Relaxed crystal structures

MgMoN2 (P63/mmc), relaxed in r2SCAN+rVV10:
{"group": "P6_3/mmc", "cell": {"a": 2.949, "c": 10.563}, "sites": [["Mo", "2a", 0, 0, 0], ["Mg", "2c", "1/3", "2/3", 0.25], ["N", "4f", "1/3", "2/3", 0.6203]]}
